Relaxed point defects in CaTe2O7 (P3121)

Each is one defect in a periodic cell, named by the atoms that it adds and removes. Nearby atoms may have rearranged, and its site needn't be the most stable one. Unless it was free, the lattice is the bulk crystal's, which may come from another functional.

One interstitial Cu atom (Ca6CuO42Te12, net moment 0.7 μB), relaxed in r2SCAN with the lattice free:
61
Lattice="3.6445 6.3017 -0.0106 3.6352 -6.2964 0 0.0351 12.613 -17.6129" pbc="T T T"
Ca 2.482 10.362 -17.5
O 2.562 15.279 -16.646
O 2.062 8.312 -16.488
O 0.414 11.241 -16.494
O 4.729 11.355 -16.516
O 3.103 12.982 -15.364
O 2.856 10.31 -15.084
O 4.28 7.72 -14.995
Te 2.453 14.729 -14.784
Cu 4.155 5.471 -14.683
Te 2.458 8.409 -14.683
Te 4.268 11.579 -14.593
O 5.789 12.789 -14.381
O 4.258 15.317 -14.292
O 5.455 10.142 -14.013
O 4.663 5.299 -12.872
O 6.052 7.921 -12.86
O 2.741 8.704 -12.878
O 3.737 11.76 -12.731
Ca 0.755 9.365 -11.866
Te 5.804 6.282 -11.742
Ca 4.38 9.359 -11.506
O 4.624 7.199 -10.727
O 2.327 10.911 -10.659
O 3.755 13.453 -10.724
O 2.708 3.896 -10.61
O 1.783 8.746 -9.48
O 4.195 9.931 -9.213
O 2.039 6.082 -9.144
Te 0.607 7.299 -8.878
Te 2.447 4.213 -8.809
Te 6.04 4.168 -8.717
O 4.268 4.799 -8.469
O 2.858 2.278 -8.438
O 6.694 5.916 -8.157
O 4.658 1.208 -6.982
O 2.042 4.27 -7.014
O 3.963 7.681 -6.963
O 6.146 3.676 -6.877
Ca 2.325 2.142 -6.117
Te 2.59 8.152 -5.882
Ca 4.282 -0.926 -5.636
O 4.687 2.834 -4.886
O 2.311 6.728 -4.801
O 3.934 9.186 -4.781
O 2.58 0.383 -4.739
O 2.474 3.479 -3.607
O 3.898 -1.319 -3.315
O 4.654 5.022 -3.294
Te 4.315 3.172 -3.046
Te 2.428 0.005 -2.944
Te 0.675 3.141 -2.876
O 1.013 1.292 -2.609
O 3.882 1.355 -2.551
O 6.114 2.851 -2.284
O 2.572 -0.38 -1.143
O 3.967 3.463 -1.105
O 4.686 -2.8 -1.04
O 6.033 -0.383 -1.036
Ca 4.284 0.909 -0.258
Te 2.602 4.433 -0.021
